Relaxed point defects in CaTe (P63/mmc)

Each is one defect in a periodic cell, named by the atoms that it adds and removes. Nearby atoms may have rearranged, and its site needn't be the most stable one. Unless it was free, the lattice is the bulk crystal's, which may come from another functional.

One Te vacancy (Ca24Te23, charge +2), relaxed in r2SCAN+rVV10:
47
Lattice="8.8609 0 -7.601 -4.4304 7.6738 -7.601 4.4304 7.6738 7.601" pbc="T T T"
Ca 4.42 7.499 -11.314
Te 2.242 8.983 -9.565
Te 6.603 8.963 -9.566
Te 4.364 5.08 -9.505
Ca 6.487 3.917 -7.698
Ca 0.016 7.673 -7.62
Ca 4.417 7.681 -7.596
Ca 6.649 11.498 -7.597
Te 4.5 2.556 -5.694
Te 6.681 6.343 -5.714
Te 2.214 6.398 -5.705
Te -2.243 6.454 -5.695
Te -0.064 10.23 -5.714
Te 4.433 10.236 -5.737
Te 8.862 10.232 -5.705
Te 6.676 14.128 -5.713
Ca 2.204 3.848 -3.814
Ca 0.009 7.662 -3.791
Ca 4.424 7.718 -3.816
Ca 8.866 7.69 -3.79
Ca 2.255 11.495 -3.815
Ca 6.612 11.485 -3.814
Ca 6.5 3.934 -3.711
Ca -2.058 11.591 -3.713
Te 8.873 5.078 -1.964
Te 4.43 5.191 -1.906
Te 2.209 8.951 -1.905
Te 6.647 8.95 -1.904
Te 0.064 12.755 -1.903
Te 4.429 12.794 -1.905
Te 2.187 1.314 -1.843
Te -0.015 5.077 -1.843
Te 11.114 8.962 -1.844
Ca 2.363 3.937 -0.094
Ca 0.01 15.175 -0.094
Ca 6.657 3.846 0.004
Ca -0.006 7.69 -0.018
Ca 4.435 7.717 0.006
Ca 8.85 7.662 -0.017
Ca 2.25 11.486 0.007
Ca 6.607 11.495 0.007
Te 2.181 6.342 1.907
Te 6.647 6.396 1.896
Te 4.433 10.233 1.927
Ca 4.445 7.682 3.789
Ca 8.844 7.672 3.809
Ca 2.213 11.497 3.789

One interstitial Ca atom (Ca25Te24, charge +1, atomic moments summing to 0.3 μB), relaxed in r2SCAN+rVV10:
49
Lattice="8.8609 0 -7.601 -4.4304 7.6738 -7.601 4.4304 7.6738 7.601" pbc="T T T"
Ca 4.154 7.531 -11.366
Te 6.611 8.927 -9.83
Te 4.352 5.066 -9.515
Te 2.186 8.993 -9.495
Ca 4.447 7.674 -7.652
Ca 8.8 7.687 -7.666
Ca 6.604 11.45 -7.67
Ca 6.495 3.842 -7.624
Ca 0.218 7.538 -7.619
Te 6.625 6.402 -5.759
Te 4.44 10.199 -5.759
Te 8.809 10.204 -5.759
Te 8.561 2.614 -5.699
Te -2.275 6.135 -5.7
Te 2.302 6.309 -5.697
Ca -2.245 8.953 -5.74
Te 0.234 10.332 -5.698
Te 6.499 13.981 -5.699
Te 4.365 2.53 -5.64
Ca 6.529 3.904 -3.773
Ca 11.06 4.067 -3.817
Ca 0.199 7.534 -3.782
Ca 4.45 7.675 -3.828
Ca 8.786 7.689 -3.826
Ca 6.602 11.437 -3.828
Ca 11.011 11.379 -3.775
Ca 2.306 11.519 -3.781
Ca 2.196 3.779 -3.727
Ca 4.36 15.344 -3.741
Te -0.08 5.07 -1.897
Te 4.402 5.15 -1.882
Te 8.833 5.146 -1.925
Te 2.235 8.912 -1.912
Te 6.609 8.931 -1.899
Te 10.991 8.911 -1.893
Te 0.016 12.737 -1.911
Te 4.445 12.746 -1.878
Te 2.18 1.256 -1.565
Ca 6.702 3.908 -0.02
Ca 2.188 4.083 0.01
Ca 13.012 7.504 -0.041
Ca 4.443 7.686 0.029
Ca 8.777 7.67 0.029
Ca 2.215 11.379 -0.026
Ca 6.626 11.435 0.026
Te 2.187 6.523 1.901
Te 6.622 6.411 1.96
Te 4.428 10.21 1.959
Ca 4.435 7.682 3.851

Te in place of one Ca atom (Ca23Te25, charge -2), relaxed in r2SCAN+rVV10:
48
Lattice="8.8609 0 -7.601 -4.4304 7.6738 -7.601 4.4304 7.6738 7.601" pbc="T T T"
Ca 4.412 7.696 -11.633
Te 2.224 8.967 -9.555
Te 4.377 5.099 -9.502
Te 6.612 8.954 -9.513
Ca -0.015 7.716 -7.666
Ca 4.42 7.682 -7.676
Ca 6.635 11.573 -7.654
Ca 6.611 3.794 -7.604
Ca 8.837 7.683 -7.599
Te -2.953 7.353 -7.306
Te -0.037 10.223 -5.754
Te 4.375 2.585 -5.74
Te 6.598 6.438 -5.717
Te 2.221 6.463 -5.746
Te 4.398 10.228 -5.737
Te 8.815 10.247 -5.733
Te 6.583 14.02 -5.699
Te 8.721 2.726 -5.618
Te -1.947 6.147 -5.02
Ca 10.97 3.813 -3.853
Ca 2.131 3.947 -3.895
Ca 6.552 3.888 -3.796
Ca 4.412 7.706 -3.803
Ca 8.851 7.67 -3.797
Ca 2.191 11.515 -3.822
Ca 6.605 11.534 -3.823
Ca 0.16 7.842 -3.694
Ca 10.994 11.182 -3.673
Te 2.274 1.411 -2.241
Te -0.101 12.611 -2.109
Te -0.044 5.12 -1.89
Te 4.342 5.14 -1.893
Te 8.785 5.127 -1.896
Te 6.617 8.95 -1.909
Te 4.407 12.801 -1.916
Te 11.058 8.82 -1.821
Te 2.262 9.041 -1.815
Ca 2.089 3.678 -0.029
Ca 6.597 3.832 -0.025
Ca 4.408 7.673 0.03
Ca 8.862 7.653 0.015
Ca 6.592 11.51 -0.021
Ca 2.097 11.846 0.042
Te 2.182 6.383 1.865
Te 6.603 6.381 1.879
Te 4.364 10.222 1.865
Ca 8.894 7.657 3.737
Ca 4.389 7.62 3.901

Ca in place of one Te atom (Ca25Te23, charge +2), relaxed in r2SCAN+rVV10:
48
Lattice="8.8609 0 -7.601 -4.4304 7.6738 -7.601 4.4304 7.6738 7.601" pbc="T T T"
Ca 6.624 3.846 -11.387
Ca 4.416 7.799 -11.447
Te 4.33 5.196 -9.588
Te 2.176 8.907 -9.491
Te 6.654 8.899 -9.474
Ca 6.23 3.735 -7.755
Ca 8.878 0.128 -7.553
Ca 0.007 7.582 -7.582
Ca 4.381 7.675 -7.615
Ca 2.295 11.496 -7.634
Ca 6.666 11.524 -7.616
Te 4.304 2.457 -5.715
Ca 8.861 4.348 -5.701
Te 2.229 6.347 -5.665
Te 6.585 6.315 -5.71
Te -2.224 6.418 -5.654
Te 0.124 10.129 -5.688
Te 4.462 10.233 -5.745
Te 8.86 10.227 -5.701
Te 6.663 14.098 -5.746
Ca 2.135 3.819 -3.769
Ca 4.397 7.738 -3.805
Ca 8.846 7.733 -3.796
Ca 2.278 11.495 -3.796
Ca 6.631 11.514 -3.832
Ca 4.423 15.255 -3.822
Ca 6.275 3.691 -3.698
Ca 0.02 7.57 -3.74
Ca -1.801 11.407 -3.644
Te 8.874 4.965 -2.197
Te 2.255 1.232 -1.912
Te 4.427 5.216 -1.904
Te 2.207 8.946 -1.881
Te 6.648 8.945 -1.917
Te 11.064 8.902 -1.925
Te 4.428 12.749 -1.901
Te 0.096 12.869 -1.81
Te -0.014 4.957 -1.601
Ca 2.588 3.692 -0.105
Ca 8.84 7.569 -0.059
Ca 0.016 7.732 -0.003
Ca 4.46 7.732 0.005
Ca 2.23 11.512 0.034
Ca 6.579 11.496 -0.005
Te 2.277 6.306 1.908
Te 6.633 6.345 1.864
Te 4.398 10.218 1.943
Ca 4.476 7.672 3.816

Ca in place of one Te atom (Ca25Te23, charge +4), relaxed in r2SCAN+rVV10:
48
Lattice="8.8609 0 -7.601 -4.4304 7.6738 -7.601 4.4304 7.6738 7.601" pbc="T T T"
Ca 4.388 7.533 -11.346
Te 4.256 5.122 -9.561
Te 2.18 8.928 -9.557
Te 6.616 8.884 -9.541
Ca 6.127 3.767 -7.761
Ca 2.306 11.511 -7.671
Ca 0.025 7.566 -7.602
Ca 4.326 7.679 -7.627
Ca 6.685 11.493 -7.635
Te 4.459 10.236 -5.799
Te 6.664 14.111 -5.769
Te 4.322 2.445 -5.692
Ca 8.862 4.631 -5.702
Te 6.529 6.341 -5.718
Te 0.105 10.117 -5.709
Te 8.86 10.242 -5.7
Te 2.215 6.345 -5.645
Te -2.227 6.437 -5.631
Ca 6.587 11.483 -3.85
Ca 0.03 7.6 -3.751
Ca 4.378 7.791 -3.81
Ca 8.867 7.798 -3.773
Ca 2.319 11.485 -3.819
Ca 11.033 11.493 -3.765
Ca 4.405 15.239 -3.804
Ca 2.123 3.838 -3.735
Ca 6.165 3.771 -3.666
Ca -1.7 11.437 -3.638
Te 8.888 4.861 -2.428
Te 4.429 5.314 -1.902
Te 2.196 8.949 -1.882
Te 6.662 8.947 -1.918
Te 11.1 8.887 -1.86
Te 4.429 12.738 -1.9
Te 2.252 1.257 -1.844
Te 0.166 12.794 -1.839
Te -0.029 4.86 -1.372
Ca 2.696 3.771 -0.134
Ca 0.043 15.207 -0.058
Ca 8.832 7.601 -0.046
Ca -0.006 7.799 -0.026
Ca 4.484 7.79 0.008
Ca 6.537 11.484 0.02
Ca 2.269 11.483 0.05
Te 6.65 6.34 1.843
Te 2.34 6.34 1.919
Te 4.4 10.236 2
Ca 4.535 7.68 3.832

Ca in place of one Te atom (Ca25Te23, charge +3, atomic moments summing to 0.2 μB), relaxed in r2SCAN+rVV10:
48
Lattice="8.8609 0 -7.601 -4.4304 7.6738 -7.601 4.4304 7.6738 7.601" pbc="T T T"
Ca 6.625 3.835 -11.375
Ca 4.402 7.657 -11.397
Te 4.308 5.157 -9.57
Te 2.175 8.913 -9.526
Te 6.629 8.892 -9.506
Ca 6.2 3.739 -7.756
Ca 0.016 7.57 -7.587
Ca 4.346 7.675 -7.621
Ca 2.293 11.497 -7.648
Ca 6.665 11.51 -7.626
Te 4.459 10.229 -5.768
Te 6.66 14.099 -5.759
Te 4.317 2.448 -5.707
Ca 8.861 4.546 -5.703
Te 2.22 6.343 -5.654
Te 6.544 6.337 -5.713
Te 0.108 10.121 -5.695
Te 8.86 10.247 -5.701
Te -2.224 6.422 -5.642
Ca 2.138 3.824 -3.756
Ca 4.381 7.758 -3.802
Ca 8.856 7.785 -3.788
Ca 2.293 11.488 -3.808
Ca 6.611 11.502 -3.839
Ca 4.412 15.244 -3.818
Ca 6.236 3.72 -3.69
Ca 0.026 7.577 -3.741
Ca -1.773 11.412 -3.644
Te 8.873 4.936 -2.301
Te 2.255 1.24 -1.876
Te 4.43 5.243 -1.903
Te 2.203 8.949 -1.878
Te 11.088 8.894 -1.896
Te 6.654 8.95 -1.918
Te 4.427 12.741 -1.901
Te 0.117 12.828 -1.827
Te -0.014 4.934 -1.499
Ca 2.628 3.725 -0.114
Ca 8.834 7.576 -0.059
Ca 0.004 7.784 -0.01
Ca 4.48 7.754 0.001
Ca 2.25 11.5 0.041
Ca 6.563 11.49 0.008
Ca 0.03 15.331 -0.005
Te 2.321 6.332 1.912
Te 6.642 6.338 1.853
Te 4.402 10.223 1.969
Ca 4.514 7.672 3.823

Ca in place of one Te atom (Ca25Te23, charge +1, atomic moments summing to 0.3 μB), loosely relaxed in r2SCAN+rVV10:
48
Lattice="8.8609 0 -7.601 -4.4304 7.6738 -7.601 4.4304 7.6738 7.601" pbc="T T T"
Ca 4.416 7.843 -11.469
Ca 6.627 3.855 -11.371
Te 4.349 5.19 -9.57
Te 2.174 8.903 -9.494
Te 6.662 8.904 -9.474
Ca 6.251 3.707 -7.654
Ca 0.008 7.587 -7.58
Ca 4.393 7.671 -7.613
Ca 2.303 11.495 -7.646
Ca 6.664 11.53 -7.632
Ca 8.871 0.174 -7.53
Te 4.204 2.428 -5.714
Ca 8.864 4.348 -5.702
Te 2.225 6.341 -5.666
Te -2.227 6.417 -5.654
Te 6.589 6.372 -5.709
Te 0.229 10.098 -5.689
Te 4.479 10.233 -5.742
Te 8.863 10.241 -5.701
Te 6.655 14.09 -5.744
Ca 6.283 3.665 -3.787
Ca 2.129 3.817 -3.756
Ca 4.406 7.717 -3.806
Ca 8.843 7.731 -3.803
Ca 2.286 11.497 -3.799
Ca 6.642 11.519 -3.827
Ca 4.418 15.262 -3.823
Ca 0.022 7.567 -3.738
Ca -1.817 11.371 -3.743
Te 8.874 4.968 -2.187
Te 2.253 1.229 -1.907
Te 4.428 5.182 -1.905
Te 2.213 8.95 -1.882
Te 6.641 8.946 -1.918
Te 11.053 8.909 -1.925
Te 4.429 12.752 -1.901
Te 0.079 12.864 -1.829
Te -0.012 4.965 -1.615
Ca 8.836 7.568 -0.062
Ca 2.584 3.665 -0.016
Ca 0.018 7.731 0.004
Ca 4.451 7.714 0.004
Ca 2.22 11.522 0.031
Ca 6.574 11.495 -0.003
Te 6.631 6.343 1.865
Te 2.279 6.361 1.908
Te 4.381 10.229 1.941
Ca 4.464 7.671 3.816

Te in place of one Ca atom (Ca47Te49, charge +2), relaxed in r2SCAN+rVV10:
96
Lattice="0 0 15.2021 13.2913 7.6738 0 0 15.3475 0" pbc="T T T"
Ca 8.778 7.668 -0.001
Ca 2.254 11.44 -0.001
Ca 6.643 11.506 -0.002
Ca 11.032 11.575 0
Ca 8.856 15.345 -0.001
Ca 13.288 15.344 -0.001
Ca 11.035 19.109 -0.001
Ca 6.644 19.181 -0.001
Te 13.286 23.017 -0.001
Te 13.286 10.167 1.796
Te 2.158 14.094 1.796
Te 11.127 21.768 1.794
Te 4.427 2.555 1.888
Te 2.206 6.385 1.908
Te 6.652 6.388 1.908
Te -0.001 10.228 1.889
Te 4.426 10.236 1.908
Te 8.857 10.227 1.889
Te 6.632 14.063 1.907
Te 11.078 14.058 1.907
Te 8.862 17.91 1.908
Ca 2.261 3.836 3.812
Ca 4.428 7.668 3.81
Ca 8.831 7.712 3.811
Ca 2.192 11.46 3.812
Ca 6.639 11.51 3.805
Ca 11.02 11.51 3.811
Ca 8.856 15.345 3.808
Ca 13.289 15.338 3.805
Ca 4.453 15.388 3.812
Ca 11.1 19.135 3.811
Ca 6.648 19.183 3.806
Ca 13.288 23.017 3.838
Te 2.207 1.274 5.683
Te 4.435 5.109 5.705
Te 2.208 8.943 5.705
Te 11.076 8.948 5.682
Te 6.641 8.955 5.706
Te 0 12.789 5.683
Te 4.402 12.802 5.663
Te 8.851 12.785 5.705
Te 13.286 12.755 5.665
Te 6.645 16.63 5.705
Te 11.079 16.616 5.705
Te 8.888 20.475 5.664
Ca 2.211 3.833 7.6
Ca 4.428 7.668 7.599
Ca 8.859 7.668 7.6
Ca 2.215 11.507 7.599
Ca 6.644 11.507 7.6
Ca 11.071 11.507 7.6
Ca 4.426 15.345 7.599
Ca 8.857 15.345 7.601
Ca 13.29 15.344 7.601
Ca 6.644 19.181 7.6
Ca 11.076 19.179 7.601
Ca 13.288 23.017 7.6
Te 4.4 2.539 9.534
Te 2.207 6.396 9.495
Te 6.641 6.384 9.495
Te 4.435 10.228 9.494
Te 8.886 10.21 9.536
Te 13.287 10.225 9.517
Te 0.001 10.26 9.536
Te 2.21 14.067 9.518
Te 6.643 14.058 9.495
Te 11.078 14.071 9.494
Te 8.852 17.903 9.495
Te 11.076 21.738 9.516
Ca 2.189 3.879 11.389
Ca 8.833 7.624 11.389
Ca 4.427 7.669 11.392
Ca 2.265 11.506 11.389
Ca 6.647 11.503 11.394
Ca 11.096 11.553 11.388
Ca 4.455 15.304 11.389
Ca 8.857 15.344 11.389
Ca 13.288 15.349 11.394
Ca 6.638 19.178 11.395
Ca 11.025 19.178 11.388
Ca 13.287 23.017 11.361
Te 4.425 5.105 13.292
Te 6.652 8.949 13.292
Te 2.206 8.957 13.292
Te 4.428 12.786 13.311
Te 8.859 12.776 13.292
Te 13.287 12.787 13.311
Te 6.636 16.625 13.292
Te 11.079 16.628 13.291
Te 8.861 20.459 13.311
Te 2.157 1.245 13.401
Te 11.126 8.918 13.406
Te 13.288 20.521 13.405
Ca 2.25 3.901 15.199
Ca 4.427 7.667 15.2
Ca 4.504 15.345 15.199

One Ca vacancy (Ca47Te48, charge -2), relaxed in r2SCAN+rVV10:
95
Lattice="0 0 15.2021 13.2913 7.6738 0 0 15.3475 0" pbc="T T T"
Ca 2.17 3.758 0.003
Ca 6.646 3.836 0.002
Ca 0 7.673 0.002
Ca 4.431 7.673 0.003
Ca 8.952 7.674 0.003
Ca 11.123 11.432 0.002
Ca 6.646 11.51 0.002
Ca 2.169 11.588 0.003
Ca 4.338 15.346 0.002
Ca 8.86 15.347 0.001
Ca 11.121 19.263 0.002
Te 0.001 2.62 1.943
Te 2.218 6.394 1.899
Te 6.645 6.397 1.899
Te 11.023 6.364 1.942
Te -0.001 10.223 1.911
Te 4.429 10.228 1.899
Te 8.855 10.236 1.911
Te 2.269 14.035 1.943
Te 6.647 14.071 1.9
Te 11.072 14.069 1.899
Te 4.437 17.908 1.911
Te 8.863 17.902 1.899
Ca 0 0 3.612
Ca 2.189 3.828 3.795
Ca 6.644 3.835 3.797
Ca 0 7.676 3.797
Ca 4.431 7.673 3.793
Ca 8.882 7.655 3.794
Ca 2.22 11.536 3.795
Ca 6.648 11.509 3.797
Ca 11.104 11.502 3.795
Ca 4.409 15.327 3.795
Ca 8.861 15.347 3.796
Ca 11.069 19.213 3.795
Te 2.202 1.271 5.7
Te 0.001 5.134 5.725
Te 4.425 5.118 5.705
Te 8.844 5.107 5.725
Te 6.646 8.946 5.704
Te 11.089 8.945 5.7
Te 2.22 8.955 5.705
Te -0.001 12.804 5.7
Te 4.446 12.778 5.725
Te 8.866 12.791 5.705
Te 6.644 16.621 5.705
Te 11.072 16.63 5.704
Ca 0 0 7.604
Ca 2.207 3.819 7.604
Ca 6.646 3.836 7.603
Ca 0 7.673 7.603
Ca 4.431 7.674 7.604
Ca 8.881 7.674 7.603
Ca 2.204 11.527 7.603
Ca 6.646 11.51 7.603
Ca 11.087 11.494 7.603
Ca 4.411 15.345 7.603
Ca 8.861 15.347 7.601
Ca 11.085 19.202 7.602
Te 0.001 2.543 9.506
Te 2.22 6.39 9.502
Te 6.647 6.4 9.501
Te 11.089 6.402 9.506
Te -0.001 10.212 9.481
Te 4.425 10.229 9.501
Te 8.845 10.242 9.482
Te 2.203 14.075 9.506
Te 6.646 14.074 9.502
Te 11.07 14.065 9.501
Te 4.448 17.913 9.482
Te 8.867 17.902 9.501
Ca 2.222 3.809 11.411
Ca 6.648 3.837 11.409
Ca 0 7.671 11.409
Ca 4.431 7.673 11.412
Ca 8.882 7.693 11.41
Ca 2.188 11.518 11.41
Ca 6.643 11.511 11.409
Ca 11.071 11.483 11.411
Ca 8.86 15.347 11.414
Ca 4.41 15.365 11.411
Ca 11.102 19.193 11.411
Ca 0 0 11.593
Te 2.269 1.31 13.264
Te 0.001 5.122 13.295
Te 4.428 5.117 13.308
Te 8.855 5.113 13.295
Te 6.644 8.949 13.308
Te 2.219 8.952 13.308
Te 11.022 8.984 13.263
Te 0.001 12.726 13.263
Te 4.435 12.785 13.295
Te 8.862 12.791 13.308
Te 6.645 16.623 13.308
Te 11.073 16.627 13.308
